Relaxed point defects in Nb3Al2C (P4132)

Each is one defect in a periodic cell, named by the atoms that it adds and removes. Nearby atoms may have rearranged, and its site needn't be the most stable one. Unless it was free, the lattice is the bulk crystal's, which may come from another functional.

One interstitial He atom (Al16C8HeNb24), relaxed in r2SCAN with the lattice free:
49
Lattice="-7.1165 0.0093 -7.1113 0.0057 7.1143 -7.1264 0.008 -7.098 -7.1101" pbc="T T T"
Nb -6.206 1.494 -18.105
Al -4.035 -0.485 -17.259
Nb -6.777 -0.871 -16.321
Al -4.837 1.284 -15.477
C -6.213 -2.65 -15.117
Nb -2.081 0.323 -15.116
C -6.205 4.449 -15.097
Nb -4.436 -1.454 -14.535
Al -6.599 -6.579 -13.725
Al -6.586 0.499 -13.704
Nb -5.643 -3.861 -13.344
C -2.648 -0.881 -13.341
Nb -5.659 3.25 -13.304
Al -1.252 2.292 -12.962
Nb -3.854 0.89 -12.759
Nb -3.249 -2.647 -12.133
Nb -3.216 4.459 -12.138
Al -5.764 5.912 -11.97
Al -5.823 -1.277 -11.931
C -4.465 -4.412 -11.565
Nb -1.438 -0.289 -11.574
C -4.411 2.688 -11.566
Al -0.372 -2.856 -11.195
Nb -6.118 1.419 -10.964
Nb -2.645 2.099 -10.373
Nb -2.794 -5.032 -10.256
Al -4.029 -0.51 -10.16
Nb -5.013 -3.219 -9.76
C -0.866 0.893 -9.787
Nb -5.011 3.872 -9.788
Al -2.253 -2.302 -9.411
Al -2.261 4.837 -9.403
Nb -6.787 -0.897 -9.187
Nb -0.291 -4.45 -8.568
Nb -0.298 2.687 -8.614
Al -4.82 1.262 -8.388
Nb -2.073 0.311 -8.018
Al -3.08 3.066 -7.659
Al -3.043 -4.052 -7.589
Nb -4.427 -1.459 -7.423
Nb -0.873 -2.086 -6.799
Nb -0.884 5.001 -6.79
C -2.645 -0.879 -6.225
Al -1.258 2.273 -6.074
Nb -3.842 0.906 -5.649
Nb -1.439 -0.325 -4.435
Al -0.497 -3.047 -4.059
He -1.309 2.42 -4.085
C -0.873 0.894 -2.673
